Relaxed structures from a DFT study of an adlayer of Cp on Rh(211)

They can include metastable forms and reference structures, such as a clean host or a free molecule. Learned potentials proposed many of the starting structures, and made any amorphous part.

A slab (C15H15Rh120), relaxed in rev-vdW-DF2 with the first 60 atoms held:
150
Lattice="13.4753 0 0 -2.6951 13.2031 0 0 0 27.5" pbc="T T F"
Rh 6.738 0 6
Rh -0.27 1.32 6
Rh 6.199 2.641 6
Rh -0.808 3.961 6
Rh 5.66 5.281 6
Rh -1.347 6.601 6
Rh 5.121 7.922 6
Rh -1.887 9.242 6
Rh 4.582 10.562 6
Rh -2.426 11.883 6
Rh 2.156 0.44 6.778
Rh 8.624 1.76 6.778
Rh 1.617 3.081 6.778
Rh 8.085 4.401 6.778
Rh 1.078 5.721 6.778
Rh 7.546 7.042 6.778
Rh 0.539 8.362 6.778
Rh 7.007 9.682 6.778
Rh 0 11.002 6.778
Rh 6.468 12.323 6.778
Rh 11.05 0.88 7.556
Rh 4.043 2.2 7.556
Rh 10.511 3.521 7.556
Rh 3.504 4.841 7.556
Rh 9.972 6.161 7.556
Rh 2.965 7.482 7.556
Rh 9.433 8.802 7.556
Rh 2.426 10.122 7.556
Rh 8.894 11.443 7.556
Rh 1.887 12.763 7.556
Rh 0 0 8.334
Rh 6.468 1.32 8.334
Rh -0.539 2.641 8.334
Rh 5.929 3.961 8.334
Rh -1.078 5.281 8.334
Rh 5.39 6.601 8.334
Rh -1.617 7.922 8.334
Rh 4.851 9.242 8.334
Rh -2.156 10.562 8.334
Rh 4.312 11.883 8.334
Rh 8.894 0.44 9.112
Rh 1.887 1.76 9.112
Rh 8.355 3.081 9.112
Rh 1.347 4.401 9.112
Rh 7.816 5.721 9.112
Rh 0.808 7.042 9.112
Rh 7.277 8.362 9.112
Rh 0.27 9.682 9.112
Rh 6.738 11.002 9.112
Rh -0.269 12.323 9.112
Rh 4.312 0.88 9.89
Rh 10.78 2.2 9.89
Rh 3.773 3.521 9.89
Rh 10.241 4.841 9.89
Rh 3.234 6.161 9.89
Rh 9.702 7.482 9.89
Rh 2.695 8.802 9.89
Rh 9.163 10.122 9.89
Rh 2.156 11.443 9.89
Rh 8.624 12.763 9.89
Rh 6.719 0.001 10.661
Rh 13.189 1.317 10.662
Rh 6.188 2.641 10.662
Rh 12.652 3.955 10.666
Rh 5.646 5.277 10.668
Rh 12.107 6.596 10.662
Rh 5.107 7.918 10.653
Rh 11.573 9.241 10.655
Rh 4.566 10.556 10.656
Rh 11.028 11.882 10.664
Rh 2.126 0.447 11.419
Rh 8.608 1.771 11.407
Rh 1.605 3.065 11.413
Rh 8.075 4.397 11.418
Rh 1.06 5.705 11.39
Rh 7.519 7.043 11.434
Rh 0.512 8.355 11.39
Rh 6.986 9.654 11.426
Rh -0.028 11.009 11.394
Rh 6.439 12.317 11.398
Rh 11.051 0.893 12.194
Rh 4.043 2.2 12.192
Rh 10.513 3.525 12.194
Rh 3.512 4.82 12.202
Rh 9.971 6.159 12.216
Rh 2.962 7.47 12.175
Rh 9.43 8.797 12.182
Rh 2.417 10.129 12.175
Rh 8.893 11.425 12.193
Rh 1.88 12.783 12.196
Rh 13.47 0.002 13.04
Rh 6.463 1.324 13.03
Rh -0.534 2.65 13.033
Rh 5.931 3.952 13.032
Rh 12.392 5.288 13.039
Rh 5.372 6.601 13.029
Rh -1.617 7.924 13.029
Rh 4.833 9.24 13.021
Rh 11.315 10.548 13.035
Rh 4.289 11.886 13.029
Rh 8.866 0.411 13.671
Rh 1.321 4.432 13.678
Rh 7.786 5.717 13.669
Rh 0.786 7.048 13.692
Rh 0.25 9.669 13.692
Rh 6.694 11.024 13.666
Rh -0.286 12.284 13.68
Rh 1.834 1.752 13.82
Rh 8.294 3.046 13.819
Rh 7.211 8.363 13.891
Rh 3.168 6.185 14.413
Rh 9.69 7.495 14.442
Rh 2.632 8.788 14.41
Rh 2.104 11.393 14.409
Rh 8.564 12.753 14.396
Rh 4.248 0.84 14.475
Rh 10.723 2.157 14.469
Rh 3.704 3.53 14.479
Rh 10.162 4.811 14.475
Rh 9.105 10.155 14.469
C 1.953 1.775 15.983
C 8.426 2.988 15.978
C 7.381 7.719 16.027
C 6.891 9.063 15.982
H 5.843 9.344 16.096
H 0.911 1.567 16.25
H 6.744 6.846 16.175
C 3.015 0.784 16.267
C 9.53 2.044 16.271
H 7.394 2.742 16.252
C 2.557 3.095 16.273
C 8.976 4.331 16.252
C 8.824 7.75 16.345
C 8.012 9.968 16.311
H 8.333 5.162 16.534
C 9.183 9.159 16.512
H 0.099 12.957 16.549
H 9.351 1.008 16.564
C 4.231 1.479 16.579
C 10.714 2.793 16.579
C 3.947 2.915 16.582
H 1.961 3.962 16.562
C 10.371 4.216 16.573
H 7.854 10.953 16.752
H 9.292 6.981 16.967
H 10.09 9.486 17.019
H 5.101 1.04 17.069
H 11.607 2.397 17.064
H 4.585 3.65 17.073
H 10.978 4.977 17.066

A slab (C15H15Rh120), relaxed in rev-vdW-DF2 with the first 60 atoms held:
150
Lattice="13.4753 0 0 -2.6951 13.2031 0 0 0 27.5" pbc="T T F"
Rh 6.738 0 6
Rh -0.27 1.32 6
Rh 6.199 2.641 6
Rh -0.808 3.961 6
Rh 5.66 5.281 6
Rh -1.347 6.601 6
Rh 5.121 7.922 6
Rh -1.887 9.242 6
Rh 4.582 10.562 6
Rh -2.426 11.883 6
Rh 2.156 0.44 6.778
Rh 8.624 1.76 6.778
Rh 1.617 3.081 6.778
Rh 8.085 4.401 6.778
Rh 1.078 5.721 6.778
Rh 7.546 7.042 6.778
Rh 0.539 8.362 6.778
Rh 7.007 9.682 6.778
Rh 0 11.002 6.778
Rh 6.468 12.323 6.778
Rh 11.05 0.88 7.556
Rh 4.043 2.2 7.556
Rh 10.511 3.521 7.556
Rh 3.504 4.841 7.556
Rh 9.972 6.161 7.556
Rh 2.965 7.482 7.556
Rh 9.433 8.802 7.556
Rh 2.426 10.122 7.556
Rh 8.894 11.443 7.556
Rh 1.887 12.763 7.556
Rh 0 0 8.334
Rh 6.468 1.32 8.334
Rh -0.539 2.641 8.334
Rh 5.929 3.961 8.334
Rh -1.078 5.281 8.334
Rh 5.39 6.601 8.334
Rh -1.617 7.922 8.334
Rh 4.851 9.242 8.334
Rh -2.156 10.562 8.334
Rh 4.312 11.883 8.334
Rh 8.894 0.44 9.112
Rh 1.887 1.76 9.112
Rh 8.355 3.081 9.112
Rh 1.347 4.401 9.112
Rh 7.816 5.721 9.112
Rh 0.808 7.042 9.112
Rh 7.277 8.362 9.112
Rh 0.27 9.682 9.112
Rh 6.738 11.002 9.112
Rh -0.269 12.323 9.112
Rh 4.312 0.88 9.89
Rh 10.78 2.2 9.89
Rh 3.773 3.521 9.89
Rh 10.241 4.841 9.89
Rh 3.234 6.161 9.89
Rh 9.702 7.482 9.89
Rh 2.695 8.802 9.89
Rh 9.163 10.122 9.89
Rh 2.156 11.443 9.89
Rh 8.624 12.763 9.89
Rh 13.186 1.319 10.648
Rh 12.663 3.966 10.645
Rh 6.715 -0.001 10.666
Rh 6.179 2.641 10.688
Rh 5.639 5.28 10.681
Rh 12.116 6.6 10.658
Rh 5.108 7.917 10.66
Rh 11.578 9.236 10.661
Rh 4.564 10.552 10.661
Rh 11.03 11.877 10.656
Rh 2.128 0.43 11.393
Rh 8.582 1.755 11.397
Rh 1.588 3.087 11.401
Rh 8.044 4.403 11.403
Rh 1.053 5.729 11.42
Rh 7.528 7.046 11.408
Rh 0.53 8.344 11.41
Rh 6.991 9.662 11.409
Rh -0.016 10.99 11.39
Rh 6.434 12.307 11.391
Rh 11.04 0.873 12.165
Rh 4.043 2.207 12.169
Rh 10.493 3.53 12.163
Rh 3.512 4.861 12.206
Rh 9.97 6.181 12.19
Rh 2.968 7.481 12.19
Rh 9.433 8.802 12.187
Rh 2.434 10.103 12.197
Rh 8.892 11.418 12.187
Rh 1.896 12.757 12.179
Rh 12.911 2.641 13.018
Rh 12.378 5.293 13.025
Rh 5.398 6.62 13.027
Rh -1.609 7.933 13.03
Rh 4.858 9.239 13.041
Rh 11.308 10.554 13.021
Rh 4.305 11.873 13.027
Rh 10.763 13.19 13.026
Rh 6.459 1.291 13.247
Rh 5.907 3.984 13.245
Rh 8.909 0.42 13.683
Rh 1.805 1.733 13.685
Rh 8.345 3.071 13.723
Rh 1.288 4.374 13.681
Rh 7.834 5.725 13.674
Rh 0.233 9.708 13.674
Rh 6.714 11.02 13.68
Rh -0.323 12.307 13.695
Rh 0.745 7.033 13.825
Rh 7.229 8.357 13.837
Rh 4.158 0.856 14.423
Rh 10.758 2.193 14.403
Rh 3.621 3.444 14.416
Rh 10.226 4.806 14.406
Rh 2.075 11.44 14.405
Rh 8.577 12.78 14.403
Rh 3.16 6.14 14.463
Rh 9.666 7.46 14.471
Rh 2.618 8.81 14.47
Rh 9.1 10.137 14.467
C 6.638 1.53 15.477
C 7.282 2.87 15.484
C 6.156 3.843 15.47
H 7.208 0.659 15.819
H 6.325 4.872 15.808
C 5.255 1.691 15.979
C 4.951 3.143 15.977
C 0.888 7.059 15.989
C 7.388 8.377 16
H 8.092 3.038 16.22
C 1.958 6.073 16.267
H -0.151 6.844 16.266
C 8.47 7.405 16.281
H 6.353 8.157 16.288
C 1.488 8.382 16.275
C 7.975 9.708 16.277
H 1.742 5.043 16.555
H 8.274 6.376 16.584
C 3.174 6.776 16.566
C 9.679 8.123 16.572
C 2.881 8.21 16.572
H 0.889 9.246 16.566
C 9.372 9.552 16.569
H 7.368 10.567 16.564
H 4.906 1.062 16.813
H 4.385 3.58 16.815
H 10.565 7.704 17.049
H 10.009 10.302 17.038
H 4.051 6.347 17.053
H 3.521 8.95 17.054

A slab (C20H20Rh120), relaxed in rev-vdW-DF2 with the first 60 atoms held:
160
Lattice="13.4753 0 0 -2.6951 13.2031 0 0 0 27.5" pbc="T T F"
Rh 6.738 0 6
Rh -0.27 1.32 6
Rh 6.199 2.641 6
Rh -0.808 3.961 6
Rh 5.66 5.281 6
Rh -1.347 6.601 6
Rh 5.121 7.922 6
Rh -1.887 9.242 6
Rh 4.582 10.562 6
Rh -2.426 11.883 6
Rh 2.156 0.44 6.778
Rh 8.624 1.76 6.778
Rh 1.617 3.081 6.778
Rh 8.085 4.401 6.778
Rh 1.078 5.721 6.778
Rh 7.546 7.042 6.778
Rh 0.539 8.362 6.778
Rh 7.007 9.682 6.778
Rh 0 11.002 6.778
Rh 6.468 12.323 6.778
Rh 11.05 0.88 7.556
Rh 4.043 2.2 7.556
Rh 10.511 3.521 7.556
Rh 3.504 4.841 7.556
Rh 9.972 6.161 7.556
Rh 2.965 7.482 7.556
Rh 9.433 8.802 7.556
Rh 2.426 10.122 7.556
Rh 8.894 11.443 7.556
Rh 1.887 12.763 7.556
Rh 0 0 8.334
Rh 6.468 1.32 8.334
Rh -0.539 2.641 8.334
Rh 5.929 3.961 8.334
Rh -1.078 5.281 8.334
Rh 5.39 6.601 8.334
Rh -1.617 7.922 8.334
Rh 4.851 9.242 8.334
Rh -2.156 10.562 8.334
Rh 4.312 11.883 8.334
Rh 8.894 0.44 9.112
Rh 1.887 1.76 9.112
Rh 8.355 3.081 9.112
Rh 1.347 4.401 9.112
Rh 7.816 5.721 9.112
Rh 0.808 7.042 9.112
Rh 7.277 8.362 9.112
Rh 0.27 9.682 9.112
Rh 6.738 11.002 9.112
Rh -0.269 12.323 9.112
Rh 4.312 0.88 9.89
Rh 10.78 2.2 9.89
Rh 3.773 3.521 9.89
Rh 10.241 4.841 9.89
Rh 3.234 6.161 9.89
Rh 9.702 7.482 9.89
Rh 2.695 8.802 9.89
Rh 9.163 10.122 9.89
Rh 2.156 11.443 9.89
Rh 8.624 12.763 9.89
Rh 13.188 1.322 10.664
Rh 6.184 2.637 10.659
Rh 12.654 3.959 10.661
Rh 5.65 5.276 10.656
Rh 12.112 6.598 10.667
Rh 5.103 7.923 10.664
Rh 11.574 9.239 10.659
Rh 4.569 10.56 10.661
Rh 11.04 11.878 10.656
Rh 4.027 13.2 10.667
Rh 2.133 0.437 11.397
Rh 8.602 1.756 11.424
Rh 1.599 3.1 11.421
Rh 8.072 4.382 11.41
Rh 1.064 5.711 11.426
Rh 7.523 7.038 11.397
Rh 0.517 8.358 11.424
Rh 6.989 9.701 11.421
Rh -0.013 10.983 11.41
Rh 6.455 12.313 11.426
Rh 11.048 0.884 12.218
Rh 4.04 2.216 12.193
Rh 10.511 3.516 12.191
Rh 3.503 4.844 12.184
Rh 9.979 6.149 12.195
Rh 2.962 7.485 12.217
Rh 9.43 8.818 12.193
Rh 2.425 10.117 12.191
Rh 8.893 11.446 12.184
Rh 1.893 12.751 12.195
Rh 6.458 1.327 13.037
Rh 12.927 2.641 13.022
Rh 5.921 3.97 13.032
Rh 12.393 5.271 13.025
Rh 5.378 6.599 13.02
Rh 11.848 7.928 13.037
Rh 4.842 9.242 13.022
Rh 11.311 10.571 13.032
Rh 4.308 11.873 13.024
Rh 10.768 13.201 13.02
Rh 8.865 0.431 13.669
Rh 1.863 1.726 13.668
Rh 7.781 5.74 13.672
Rh 0.779 7.032 13.668
Rh 7.253 8.328 13.667
Rh -0.304 12.342 13.672
Rh 8.284 3.089 13.817
Rh 0.199 9.691 13.817
Rh 1.291 4.375 13.896
Rh 6.681 10.978 13.896
Rh 4.258 0.864 14.398
Rh 3.229 6.144 14.444
Rh 9.648 7.466 14.398
Rh 8.621 12.745 14.444
Rh 10.697 2.195 14.478
Rh 3.735 3.468 14.476
Rh 10.171 4.857 14.47
Rh 2.611 8.796 14.477
Rh 9.123 10.069 14.477
Rh 2.087 11.458 14.47
C 8.387 3.183 15.975
C 1.265 3.606 15.981
C 1.197 5.036 16.03
C 0.301 9.788 15.975
C 6.646 10.214 15.979
C 6.589 11.644 16.03
H 0.408 2.94 16.087
H 5.784 9.553 16.086
H 7.342 2.996 16.246
H 0.272 5.597 16.176
H -0.745 9.605 16.246
H 5.668 12.212 16.174
C 9.426 2.171 16.253
C 2.648 3.205 16.312
C 9.023 4.488 16.269
C 2.539 5.566 16.35
C 1.337 8.772 16.252
C 8.026 9.802 16.31
C 0.941 11.091 16.27
C 7.934 12.164 16.351
H 9.167 1.154 16.539
C 3.414 4.403 16.517
H 1.074 7.755 16.535
C 8.801 10.995 16.518
C 10.659 2.833 16.576
C 10.407 4.274 16.58
H 8.446 5.369 16.555
C 2.572 9.429 16.576
C 2.325 10.872 16.58
H 0.368 11.973 16.558
H 2.882 2.233 16.75
H 8.254 8.828 16.744
H 4.373 4.452 17.033
H 2.67 6.454 16.975
H 9.758 11.036 17.036
H 8.072 13.05 16.977
H 11.51 2.376 17.085
H 11.063 4.995 17.071
H 3.421 8.969 17.086
H 2.984 11.59 17.07

A slab (C20H20Rh120), relaxed in rev-vdW-DF2 with the first 60 atoms held:
160
Lattice="13.4753 0 0 -2.6951 13.2031 0 0 0 27.5" pbc="T T F"
Rh 6.738 0 6
Rh -0.27 1.32 6
Rh 6.199 2.641 6
Rh -0.808 3.961 6
Rh 5.66 5.281 6
Rh -1.347 6.601 6
Rh 5.121 7.922 6
Rh -1.887 9.242 6
Rh 4.582 10.562 6
Rh -2.426 11.883 6
Rh 2.156 0.44 6.778
Rh 8.624 1.76 6.778
Rh 1.617 3.081 6.778
Rh 8.085 4.401 6.778
Rh 1.078 5.721 6.778
Rh 7.546 7.042 6.778
Rh 0.539 8.362 6.778
Rh 7.007 9.682 6.778
Rh 0 11.002 6.778
Rh 6.468 12.323 6.778
Rh 11.05 0.88 7.556
Rh 4.043 2.2 7.556
Rh 10.511 3.521 7.556
Rh 3.504 4.841 7.556
Rh 9.972 6.161 7.556
Rh 2.965 7.482 7.556
Rh 9.433 8.802 7.556
Rh 2.426 10.122 7.556
Rh 8.894 11.443 7.556
Rh 1.887 12.763 7.556
Rh 0 0 8.334
Rh 6.468 1.32 8.334
Rh -0.539 2.641 8.334
Rh 5.929 3.961 8.334
Rh -1.078 5.281 8.334
Rh 5.39 6.601 8.334
Rh -1.617 7.922 8.334
Rh 4.851 9.242 8.334
Rh -2.156 10.562 8.334
Rh 4.312 11.883 8.334
Rh 8.894 0.44 9.112
Rh 1.887 1.76 9.112
Rh 8.355 3.081 9.112
Rh 1.347 4.401 9.112
Rh 7.816 5.721 9.112
Rh 0.808 7.042 9.112
Rh 7.277 8.362 9.112
Rh 0.27 9.682 9.112
Rh 6.738 11.002 9.112
Rh -0.269 12.323 9.112
Rh 4.312 0.88 9.89
Rh 10.78 2.2 9.89
Rh 3.773 3.521 9.89
Rh 10.241 4.841 9.89
Rh 3.234 6.161 9.89
Rh 9.702 7.482 9.89
Rh 2.695 8.802 9.89
Rh 9.163 10.122 9.89
Rh 2.156 11.443 9.89
Rh 8.624 12.763 9.89
Rh 13.187 1.319 10.664
Rh 6.184 2.636 10.659
Rh 12.654 3.96 10.661
Rh 5.644 5.278 10.661
Rh 12.113 6.598 10.666
Rh 5.103 7.922 10.664
Rh 11.574 9.24 10.659
Rh 4.574 10.564 10.656
Rh 11.041 11.876 10.658
Rh 4.026 13.199 10.668
Rh 2.133 0.435 11.398
Rh 8.602 1.757 11.424
Rh 1.599 3.091 11.407
Rh 8.075 4.383 11.407
Rh 1.066 5.718 11.417
Rh 7.528 7.038 11.392
Rh 0.513 8.364 11.433
Rh 6.984 9.7 11.426
Rh -0.011 10.975 11.424
Rh 6.451 12.313 11.429
Rh 11.047 0.881 12.215
Rh 4.044 2.212 12.193
Rh 10.513 3.516 12.191
Rh 3.502 4.845 12.191
Rh 9.98 6.151 12.196
Rh 2.963 7.48 12.217
Rh 9.426 8.818 12.193
Rh 2.426 10.118 12.184
Rh 8.892 11.443 12.186
Rh 1.889 12.745 12.196
Rh 13.462 0 13.021
Rh 6.458 1.327 13.037
Rh 12.928 2.64 13.033
Rh 5.927 3.969 13.027
Rh -1.075 5.272 13.029
Rh 5.375 6.597 13.03
Rh 11.842 7.926 13.028
Rh 4.842 9.241 13.016
Rh 11.308 10.569 13.022
Rh 4.303 11.869 13.027
Rh 8.865 0.431 13.669
Rh 1.862 1.732 13.672
Rh 7.781 5.739 13.669
Rh 0.778 7.038 13.668
Rh 7.251 8.324 13.667
Rh -0.307 12.347 13.668
Rh 8.286 3.091 13.818
Rh 1.286 4.367 13.82
Rh 0.205 9.685 13.896
Rh 6.677 10.975 13.897
Rh 4.256 0.873 14.398
Rh 9.648 7.466 14.4
Rh 2.683 8.815 14.444
Rh 8.619 12.743 14.444
Rh 10.697 2.194 14.475
Rh 3.716 3.478 14.469
Rh 10.173 4.858 14.47
Rh 3.156 6.132 14.475
Rh 9.121 10.067 14.479
Rh 2.102 11.476 14.477
C 8.391 3.188 15.977
C 1.421 4.313 15.978
C 0.384 9.04 16.03
C 6.644 10.212 15.981
C -0.115 10.382 15.982
C 6.585 11.642 16.03
H 5.782 9.551 16.088
H -1.165 10.656 16.089
H 7.344 3.007 16.248
H -0.248 8.163 16.178
H 5.663 12.209 16.175
C 9.424 2.17 16.252
C 2.523 3.367 16.27
H 0.388 4.068 16.252
C 9.033 4.489 16.271
C 1.973 5.655 16.252
C 8.025 9.802 16.312
C 0.999 11.294 16.314
C 1.826 9.079 16.351
C 7.93 12.164 16.35
H 9.16 1.153 16.534
H 1.332 6.487 16.535
C 2.174 10.493 16.52
C 8.798 10.995 16.52
H 2.343 2.331 16.561
C 10.662 2.824 16.573
C 3.709 4.114 16.578
C 10.418 4.267 16.579
H 8.462 5.372 16.561
C 3.368 5.537 16.573
H 8.253 8.829 16.75
H 0.833 12.28 16.752
H 2.293 8.315 16.979
H 3.071 10.825 17.043
H 9.75 11.038 17.048
H 8.066 13.051 16.975
H 11.515 2.361 17.072
H 4.601 3.715 17.062
H 11.08 4.984 17.064
H 3.975 6.296 17.069

A slab (C20H20Rh120), relaxed in rev-vdW-DF2 with the first 60 atoms held:
160
Lattice="13.4753 0 0 -2.6951 13.2031 0 0 0 27.5" pbc="T T F"
Rh 6.738 0 6
Rh -0.27 1.32 6
Rh 6.199 2.641 6
Rh -0.808 3.961 6
Rh 5.66 5.281 6
Rh -1.347 6.601 6
Rh 5.121 7.922 6
Rh -1.887 9.242 6
Rh 4.582 10.562 6
Rh -2.426 11.883 6
Rh 2.156 0.44 6.778
Rh 8.624 1.76 6.778
Rh 1.617 3.081 6.778
Rh 8.085 4.401 6.778
Rh 1.078 5.721 6.778
Rh 7.546 7.042 6.778
Rh 0.539 8.362 6.778
Rh 7.007 9.682 6.778
Rh 0 11.002 6.778
Rh 6.468 12.323 6.778
Rh 11.05 0.88 7.556
Rh 4.043 2.2 7.556
Rh 10.511 3.521 7.556
Rh 3.504 4.841 7.556
Rh 9.972 6.161 7.556
Rh 2.965 7.482 7.556
Rh 9.433 8.802 7.556
Rh 2.426 10.122 7.556
Rh 8.894 11.443 7.556
Rh 1.887 12.763 7.556
Rh 0 0 8.334
Rh 6.468 1.32 8.334
Rh -0.539 2.641 8.334
Rh 5.929 3.961 8.334
Rh -1.078 5.281 8.334
Rh 5.39 6.601 8.334
Rh -1.617 7.922 8.334
Rh 4.851 9.242 8.334
Rh -2.156 10.562 8.334
Rh 4.312 11.883 8.334
Rh 8.894 0.44 9.112
Rh 1.887 1.76 9.112
Rh 8.355 3.081 9.112
Rh 1.347 4.401 9.112
Rh 7.816 5.721 9.112
Rh 0.808 7.042 9.112
Rh 7.277 8.362 9.112
Rh 0.27 9.682 9.112
Rh 6.738 11.002 9.112
Rh -0.269 12.323 9.112
Rh 4.312 0.88 9.89
Rh 10.78 2.2 9.89
Rh 3.773 3.521 9.89
Rh 10.241 4.841 9.89
Rh 3.234 6.161 9.89
Rh 9.702 7.482 9.89
Rh 2.695 8.802 9.89
Rh 9.163 10.122 9.89
Rh 2.156 11.443 9.89
Rh 8.624 12.763 9.89
Rh 6.718 -0.001 10.658
Rh 13.187 1.322 10.659
Rh 6.184 2.642 10.659
Rh 12.655 3.962 10.662
Rh 5.654 5.28 10.664
Rh 12.114 6.598 10.672
Rh 5.107 7.918 10.663
Rh 11.581 9.239 10.657
Rh 4.567 10.555 10.662
Rh 11.031 11.875 10.659
Rh 2.127 0.435 11.398
Rh 8.596 1.769 11.412
Rh 1.601 3.1 11.421
Rh 8.074 4.397 11.421
Rh 1.066 5.71 11.427
Rh 7.528 7.046 11.432
Rh 0.523 8.358 11.423
Rh 6.997 9.655 11.42
Rh -0.016 10.985 11.409
Rh 6.448 12.318 11.392
Rh 11.047 0.894 12.193
Rh 4.038 2.218 12.192
Rh 10.51 3.524 12.191
Rh 3.508 4.846 12.188
Rh 9.975 6.159 12.222
Rh 2.965 7.483 12.217
Rh 9.437 8.798 12.185
Rh 2.425 10.115 12.192
Rh 8.894 11.425 12.194
Rh 1.889 12.749 12.191
Rh 6.455 1.321 13.035
Rh 12.932 2.646 13.017
Rh 5.925 3.965 13.034
Rh 12.388 5.274 13.031
Rh 5.381 6.608 13.024
Rh 11.854 7.928 13.029
Rh 4.842 9.245 13.023
Rh 11.314 10.556 13.03
Rh 4.302 11.88 13.022
Rh 10.762 13.201 13.026
Rh 8.866 0.41 13.67
Rh 1.861 1.725 13.666
Rh 7.789 5.72 13.669
Rh 0.782 7.031 13.67
Rh 6.7 11.026 13.665
Rh -0.306 12.34 13.672
Rh 8.294 3.047 13.815
Rh 0.198 9.69 13.821
Rh 1.293 4.376 13.898
Rh 7.217 8.366 13.898
Rh 4.255 0.863 14.396
Rh 3.228 6.145 14.448
Rh 9.694 7.495 14.449
Rh 8.567 12.755 14.396
Rh 10.721 2.157 14.47
Rh 3.74 3.468 14.475
Rh 10.164 4.811 14.48
Rh 2.612 8.793 14.477
Rh 9.111 10.158 14.476
Rh 2.087 11.457 14.466
C 8.423 2.991 15.973
C 1.274 3.598 15.983
C 1.2 5.027 16.032
C 7.383 7.726 16.029
C 6.894 9.071 15.983
C 0.306 9.79 15.978
H 0.421 2.927 16.087
H 5.846 9.355 16.087
H 7.389 2.746 16.243
H 0.272 5.583 16.181
H 6.746 6.852 16.178
C 9.522 2.043 16.267
C 2.659 3.202 16.314
C 8.976 4.331 16.252
C 1.338 8.771 16.253
H -0.74 9.611 16.252
C 8.015 9.975 16.314
C 0.95 11.091 16.27
C 2.54 5.563 16.353
C 8.826 7.755 16.352
C 3.42 4.404 16.519
H 8.336 5.164 16.533
H 1.073 7.754 16.537
C 9.184 9.165 16.519
H 9.34 1.007 16.556
C 10.709 2.787 16.581
C 10.37 4.211 16.577
C 2.576 9.424 16.575
C 2.335 10.867 16.576
H 0.38 11.974 16.561
H 2.898 2.232 16.752
H 7.857 10.961 16.754
H 4.377 4.454 17.038
H 2.665 6.449 16.982
H 9.287 6.987 16.98
H 10.084 9.492 17.039
H 11.592 2.384 17.076
H 10.973 4.967 17.084
H 3.424 8.961 17.083
H 3.002 11.585 17.054
